Relaxed structures from a DFT study of a regular Ga-O bond near the interface of amorphous Al2O3 on amorphous InGaZnO4

They can include metastable forms and reference structures, such as a clean host or a free molecule. Learned potentials proposed many of the starting structures, and made any amorphous part.

A reaction's end (Al52Ga20H2In20O158Zn20), relaxed in HSE06:
272
Lattice="11 0 0 0 11 0 0 0 25.6374" pbc="T T T"
O 7.607 9.506 0.178
O 0.27 9.924 0.221
Ga 8.302 3.77 0.3
In 2.563 3.928 0.387
Zn 6.913 0.243 0.654
Zn 3.546 0.562 0.653
O 5.764 7.268 0.682
O 3.844 5.503 0.907
Ga 5.702 5.364 1.018
In 3.602 7.598 1.011
In 9.413 9.089 1.035
O 8.956 5.348 1.089
O 1.399 7.723 1.097
O 5.812 3.236 1.161
In 10.95 6.148 1.164
O 3.037 2.216 1.614
O 9.099 2.697 1.593
Zn 0.01 2.911 1.621
O 3.345 9.821 1.565
O 0.387 0.974 1.714
Zn 1.462 9.642 1.816
O 0.902 4.505 2.22
O 5.812 0.308 2.314
H 3.63 4.746 2.383
O 9.663 7.549 2.508
O 8.815 10.57 2.475
Ga 5.824 2.135 2.574
H 3.467 4.192 2.879
O 6.305 5.55 2.855
Zn 8.415 5.809 2.943
Ga 10.38 0.296 3.077
O 4.243 7.674 3.058
Ga 2.843 2.017 3.422
Zn 8.869 2.858 3.503
O 0.417 9.726 3.488
In 4.266 9.88 3.451
O 1.054 6.721 3.735
O 7.189 2.049 3.807
O 4.612 2.607 3.922
Ga 1.332 4.882 4.027
Ga 10.734 7.988 3.95
O 2.882 0.336 4.089
Zn 4.969 4.675 4.098
In 7.374 10.913 4.108
In 5.996 7.321 4.248
O 9.285 4.55 4.256
Zn 2.854 7.145 4.298
O 1.672 3.022 4.382
O 6.032 9.372 4.351
O 10.137 1.452 4.486
O 3.187 5.257 4.777
O 7.887 6.886 4.957
Zn 1.612 10.187 5.04
O 2.995 8.856 5.143
Ga 5.671 2.378 5.543
O 8.729 10.072 5.489
O 6.167 4.178 5.566
Zn 0.137 2.927 5.684
O 10.603 8.122 5.744
O 6.545 0.849 5.93
O 0.79 4.887 5.925
In 8.243 5 5.955
O 5.124 6.866 6.14
In 9.762 0.523 6.486
In 2.753 4.06 6.476
In 8.615 8.223 6.535
O 4.123 2.338 6.638
Zn 0.25 6.551 6.725
O 0.819 10.734 6.732
In 3.893 8.296 6.939
O 9.732 2.576 7.046
Zn 2.743 0.938 7.153
O 1.486 2.525 7.218
O 4.156 10.395 7.315
Zn 5.644 5.399 7.396
O 9.355 6.324 7.361
O 1.727 7.693 7.608
In 6.373 10.817 7.68
O 7.441 4.424 7.79
O 7.056 8.814 7.806
Ga 0.822 9.308 7.929
O 4.008 4.509 8.072
O 8.439 0.411 8.154
In 8.098 2.551 8.518
Ga 4.427 2.712 8.595
O 6.094 1.881 8.666
O 10.145 9.07 8.679
In 0.237 3.012 8.84
Zn 8.544 5.517 9.018
O 4.207 8.317 9.032
O 3.346 1.158 9.144
Ga 3.894 10.21 9.209
O 5.939 6.109 9.288
O 1.983 9.763 9.357
O 10.975 1.091 9.582
O 9.439 3.796 9.643
Zn 2.254 7.588 9.576
In 6.309 8.137 9.65
O 5.713 10.37 9.795
O 1.674 3.896 10.023
In 9.378 10.911 9.987
Zn 1.678 0.5 10.165
O 8.332 7.061 10.236
Ga 9.992 7.908 10.168
O 4.526 3.426 10.404
Ga 4.696 5.289 10.352
O 0.488 6.918 10.4
Zn 6.156 1.223 10.568
O 8.104 1.491 10.594
O 3.22 6.424 10.764
Ga 2.868 3.023 11.206
O 9.748 9.371 11.33
In 1.193 5.326 11.614
O 2.185 1.417 11.735
In 9.195 2.835 11.749
O 3.389 9.36 11.857
O 5.441 5.927 12.024
Zn 7.539 6.264 11.976
Ga 4.23 7.511 11.984
O 5.899 8.479 11.962
O 5.265 1.206 12.247
O 10.946 3.692 12.263
O 8.119 4.513 12.404
Zn 4.998 10.322 12.428
O 2.837 4.265 12.528
O 10.136 1.089 12.812
Ga 0.957 1.268 13.082
Ga 9.797 8.932 13.127
O 8.303 7.746 13.225
Ga 2.294 9.109 13.346
Zn 4.361 4.898 13.436
O 0.55 8.276 13.439
O 3.274 7.354 13.521
Ga 5.944 2.034 13.7
O 0.595 5.613 13.656
O 7.794 2.18 13.787
Ga 6.693 8.429 13.77
O 1.549 10.748 13.932
O 5.879 3.836 14.028
Al 0.063 3.996 14.048
Al 7.761 4.053 14.067
O 6.254 10.178 14.081
O 1.023 2.546 14.349
O 9.495 9.931 14.617
Al 0.657 6.98 14.666
In 9.312 1.061 14.801
O 9.454 3.816 14.848
O 7.48 5.572 15.046
O 3.126 9.228 15.119
O 5.753 7.6 15.227
Al 3.658 7.503 15.334
O 5.325 1.446 15.381
O 4.14 5.696 15.354
O 10.213 7.234 15.623
Al 1.964 10.435 15.672
Al 6.193 10.927 15.678
Al 5.841 5.68 15.829
O 1.989 6.772 15.755
O 3.088 3.406 15.851
Al 1.42 2.531 16.097
O 0.683 4.27 16.135
Al 2.467 5.051 16.1
Al 8.648 6.489 16.061
Al 9.843 8.969 16.078
O 7.83 0.316 16.224
O 2.253 1.003 16.32
Al 4.609 2.758 16.421
O 8.198 8.241 16.373
O 0.482 9.659 16.381
O 10.541 1.876 16.465
Al 9.842 3.579 16.666
O 5.76 4.095 16.782
O 5.543 9.746 16.798
Al 6.519 8.21 16.931
O 8.089 2.808 17.242
O 8.94 5.143 17.201
O 3.973 7.663 17.297
O 6.665 6.383 17.365
Al 7.297 4.321 17.621
O 2.737 10.163 17.695
Al 7.906 1.155 17.775
Al 4.199 9.31 17.843
O 4.304 1.931 17.933
O 2.538 5.217 17.869
Al 2.642 1.055 18.15
O 1.548 2.579 18.072
Al 0.995 9.582 18.09
Al 2.744 6.881 18.337
O 10.327 3.514 18.502
O 6.494 0.536 18.645
Al 10.894 1.793 18.638
Al 1.153 4.313 18.619
O 1.384 7.949 18.573
O 10.196 9.092 18.555
O 9.333 0.813 18.747
O 6.737 8.489 18.712
O 0.875 0.207 18.831
O 0.12 5.753 18.883
Al 7.212 6.781 19.143
Al 9.465 5.051 19.207
O 7.473 4.741 19.331
O 8.947 6.834 19.328
Al 10.699 7.438 19.272
Al 5.124 1.504 19.47
O 4.557 9.35 19.625
Al 9.489 10.304 19.645
Al 6.386 9.966 19.784
O 3.349 0.878 19.885
O 3.477 6.743 19.945
O 1.873 4.26 20.337
O 5.961 6.389 20.349
O 0.45 1.919 20.444
O 5.991 2.804 20.447
O 8.001 10.171 20.492
Al 0.972 0.205 20.715
Al 4.859 7.768 20.727
Al 6.161 4.626 20.779
O 2.059 9.761 20.843
O 5.582 0.352 20.876
O 9.777 4.712 20.939
Al 3.753 10.457 20.941
O 0.109 7.475 20.998
Al 2.957 5.48 21.051
O 10.442 10.379 21.078
O 6.21 8.788 21.444
Al 1.299 3.011 21.459
O 4.384 4.573 21.63
Al 6.617 1.662 21.795
Al 0.068 5.782 21.801
Al 1.66 8.178 21.763
O 3.625 8.271 21.981
O 1.837 6.294 22.145
Al 7.6 9.623 22.12
O 8.271 2.354 22.235
O 7.189 4.86 22.296
Al 8.871 4.203 22.379
O 0.996 0.468 22.528
O 2.692 2.447 22.465
O 0.452 3.988 22.629
O 3.868 10.941 22.744
Al 4.157 3.334 22.873
Al 10.605 10.249 22.863
O 7.016 0.118 22.99
O 9.064 9.084 22.975
O 5.621 2.371 23.107
O 9.8 5.941 23.082
Al 2.466 0.855 23.289
O 0.752 8.857 23.26
O 5.051 6.495 23.598
Al 4.161 7.956 23.608
Al 6.587 5.781 23.693
Al 9.299 7.471 23.745
Al 5.364 10.865 23.703
Al 8.688 1.727 23.856
O 9.993 0.548 24.171
O 9.304 3.551 24.19
O 7.599 7.178 24.168
O 5.386 9.159 24.22
Al 0.078 3.946 24.312
O 4.055 3.422 24.634
O 2.837 8.124 24.727
O 2.139 0.549 24.948
Al 5.709 2.64 25.015
Al 1.043 8.411 24.996
O 6.695 4.638 25.091
O 5.199 0.813 25.207
O 7.498 1.977 25.17
O 0.967 5.14 25.219
O 10.271 7.673 25.218
Al 6.585 8.25 25.163
O 0.588 2.59 25.319
Al 0.433 0.756 25.483

A reaction's end (Al52Ga20H2In20O158Zn20), relaxed in HSE06:
272
Lattice="11 0 0 0 11 0 0 0 25.6374" pbc="T T T"
O 7.711 9.521 0.101
O 0.242 9.959 0.215
Ga 8.339 3.847 0.316
In 2.66 4.048 0.495
Zn 6.897 0.182 0.56
Zn 3.522 0.58 0.628
O 5.717 7.518 0.69
O 9.197 5.336 1.036
O 3.834 5.674 0.984
In 3.561 7.745 1.024
O 5.803 2.703 1.105
In 0.104 6.167 1.128
O 1.394 7.812 1.08
In 9.444 9.065 1.095
Ga 5.705 5.748 1.241
H 5.278 3.468 1.435
O 3.077 2.252 1.617
O 9.029 2.718 1.607
Zn 10.967 2.916 1.606
O 3.322 9.864 1.574
O 0.37 0.971 1.745
Zn 1.444 9.758 1.822
O 1.023 4.453 2.147
O 5.832 0.039 2.232
H 5.014 4.378 2.318
O 9.764 7.527 2.546
O 8.877 10.471 2.612
Ga 5.883 1.778 2.681
Zn 8.624 5.83 2.875
O 6.681 5.949 2.862
O 4.379 7.719 3.068
Ga 10.421 0.288 3.162
Ga 2.889 1.962 3.414
Zn 8.877 2.83 3.547
O 0.466 9.713 3.519
In 4.348 9.846 3.457
O 1.189 6.69 3.654
O 7.284 1.846 3.813
O 4.685 2.385 3.941
Zn 5.102 4.557 3.932
Ga 1.453 4.842 3.942
Ga 10.87 7.941 3.972
O 2.904 0.269 4.058
O 9.329 4.539 4.246
Zn 3.014 7.072 4.275
In 7.564 10.804 4.34
O 1.719 2.97 4.353
In 6.145 7.374 4.369
O 10.15 1.449 4.555
O 3.307 5.123 4.555
O 6.067 9.429 4.55
Zn 1.675 10.119 5.049
O 7.974 6.977 5.234
O 3.046 8.785 5.161
O 6.247 4.12 5.44
Ga 5.743 2.331 5.582
Zn 0.167 2.903 5.648
O 8.903 10.071 5.74
O 0.908 4.866 5.836
O 10.773 8.067 5.764
In 8.308 5.032 5.955
O 6.746 0.913 6.093
O 5.107 6.802 6.142
In 2.833 3.999 6.346
O 4.159 2.279 6.608
Zn 0.385 6.479 6.733
In 9.885 0.521 6.773
In 8.826 8.211 6.76
O 0.948 10.713 6.766
In 3.966 8.287 6.96
Zn 2.759 0.894 7.134
O 9.774 2.602 7.102
O 1.521 2.527 7.187
O 4.247 10.374 7.348
Zn 5.669 5.4 7.416
O 9.53 6.211 7.421
O 1.853 7.62 7.624
O 7.447 4.445 7.764
In 6.465 10.81 7.796
O 7.117 8.808 7.899
Ga 0.904 9.215 7.879
O 4.017 4.479 7.992
O 8.498 0.426 8.409
In 8.082 2.571 8.527
O 10.204 8.892 8.51
Ga 4.403 2.708 8.557
O 6.079 1.912 8.679
In 0.26 3.049 8.795
Zn 8.581 5.52 9.017
O 3.344 1.158 9.115
O 4.258 8.306 9.075
Ga 3.92 10.196 9.224
O 5.954 6.079 9.323
O 2.009 9.732 9.344
O 10.974 1.079 9.454
Zn 2.285 7.569 9.594
O 9.454 3.819 9.652
In 6.334 8.121 9.688
O 5.689 10.415 9.902
O 1.649 3.925 10.032
Zn 1.672 0.503 10.065
Ga 10.01 7.936 10.106
O 8.355 7.065 10.236
In 9.396 0.2 10.418
O 4.497 3.421 10.392
Ga 4.712 5.276 10.386
O 0.505 6.958 10.44
Zn 6.049 1.348 10.584
O 7.977 1.704 10.687
O 3.222 6.393 10.786
Ga 2.837 3.029 11.194
O 9.749 9.373 11.3
In 1.192 5.35 11.632
O 2.145 1.411 11.665
In 9.164 3.038 11.712
O 3.403 9.337 11.845
Zn 7.523 6.343 11.979
Ga 4.225 7.499 11.995
O 5.913 8.446 11.98
O 5.426 5.914 12.058
O 5.206 1.223 12.281
O 10.955 3.694 12.3
Zn 5.032 10.319 12.341
O 10.087 1.019 12.54
O 8.089 4.612 12.458
O 2.805 4.23 12.558
Ga 0.895 1.246 12.976
Ga 9.798 8.93 13.105
O 8.299 7.776 13.245
Ga 2.284 9.107 13.314
Zn 4.34 4.872 13.443
O 0.535 8.28 13.435
O 3.242 7.349 13.517
Ga 5.942 2.022 13.713
O 0.562 5.628 13.657
O 7.8 2.196 13.786
Ga 6.682 8.444 13.797
O 1.506 10.747 13.866
O 5.866 3.823 14.047
Al 0.047 4.009 14.097
Al 7.726 4.079 14.093
O 6.251 10.194 14.075
O 0.841 2.426 14.336
O 9.495 9.972 14.582
Al 0.627 6.994 14.668
In 9.3 1.08 14.765
O 9.408 3.837 14.86
O 7.44 5.593 15.064
O 3.083 9.235 15.1
O 5.716 7.605 15.23
O 4.105 5.693 15.346
Al 3.619 7.507 15.324
O 5.316 1.449 15.393
O 10.181 7.259 15.624
Al 1.912 10.447 15.61
Al 6.178 10.928 15.679
O 3.045 3.388 15.793
Al 5.8 5.694 15.837
O 1.957 6.773 15.756
O 0.659 4.259 16.02
Al 1.369 2.513 16.063
Al 2.433 5.039 16.067
Al 8.62 6.506 16.063
Al 9.804 8.999 16.065
O 7.82 0.324 16.212
O 2.212 0.997 16.29
O 8.154 8.263 16.347
O 0.45 9.677 16.35
Al 4.574 2.768 16.4
O 10.48 1.88 16.471
Al 9.768 3.576 16.67
O 5.712 4.11 16.79
O 5.512 9.748 16.79
Al 6.482 8.211 16.93
O 8.041 2.834 17.243
O 8.909 5.16 17.206
O 3.936 7.663 17.276
O 6.632 6.384 17.375
Al 7.247 4.35 17.635
O 2.706 10.175 17.689
Al 7.875 1.172 17.759
O 2.483 5.199 17.838
Al 4.158 9.311 17.821
O 4.257 1.95 17.914
O 1.506 2.587 18.03
Al 2.603 1.061 18.12
Al 0.971 9.589 18.057
Al 2.699 6.868 18.303
O 10.301 3.529 18.486
O 1.349 7.952 18.538
O 10.165 9.102 18.513
O 6.454 0.556 18.615
Al 10.858 1.799 18.619
Al 1.13 4.302 18.647
O 9.296 0.833 18.738
O 6.692 8.485 18.705
O 0.835 0.21 18.804
O 0.103 5.753 18.902
Al 9.433 5.067 19.202
Al 7.183 6.784 19.157
O 7.448 4.764 19.346
O 8.923 6.855 19.308
Al 10.676 7.45 19.258
Al 5.089 1.534 19.447
O 4.51 9.354 19.601
Al 9.466 10.314 19.613
Al 6.345 9.974 19.76
O 3.291 0.911 19.862
O 3.45 6.72 19.902
O 1.864 4.235 20.34
O 0.431 1.928 20.414
O 5.97 2.821 20.438
O 5.942 6.392 20.378
O 7.972 10.171 20.444
Al 0.951 0.207 20.684
Al 4.819 7.77 20.699
O 5.53 0.365 20.832
Al 6.133 4.638 20.837
O 2.041 9.751 20.818
O 9.72 4.742 20.935
Al 3.712 10.489 20.884
Al 2.929 5.481 21.041
O 0.084 7.493 20.983
O 10.416 10.385 21.047
O 6.171 8.806 21.394
Al 1.269 2.995 21.472
O 4.354 4.587 21.651
Al 6.602 1.654 21.766
Al 0.025 5.797 21.785
Al 1.64 8.177 21.757
O 3.6 8.177 21.982
O 1.789 6.277 22.125
Al 7.585 9.607 22.069
O 8.252 2.365 22.218
Al 8.853 4.227 22.399
O 7.139 4.839 22.405
O 0.978 0.49 22.485
O 2.665 2.477 22.509
O 0.377 3.962 22.616
O 3.808 10.915 22.683
Al 10.575 10.26 22.832
O 6.972 0.097 22.906
Al 4.128 3.368 22.914
O 9.033 9.063 22.937
O 5.572 2.347 23.062
O 9.784 5.951 23.083
O 0.734 8.89 23.234
Al 2.439 0.854 23.276
Al 4.146 7.877 23.613
Al 5.325 10.775 23.579
O 5.015 6.404 23.711
Al 8.704 1.753 23.833
Al 9.286 7.476 23.759
Al 6.564 5.728 23.857
O 9.975 0.541 24.121
O 5.414 9.097 24.1
O 9.266 3.579 24.195
O 7.597 7.146 24.213
Al 0.081 3.945 24.32
O 4.114 3.405 24.692
O 2.82 8.181 24.697
O 2.103 0.574 24.936
Al 5.676 2.414 24.916
Al 1.029 8.474 24.976
O 5.15 0.666 25.103
O 7.466 1.911 25.088
Al 6.622 8.315 25.117
O 1.063 5.113 25.171
O 10.291 7.697 25.202
O 0.461 2.567 25.326
O 6.701 4.745 25.407
Al 0.391 0.767 25.478
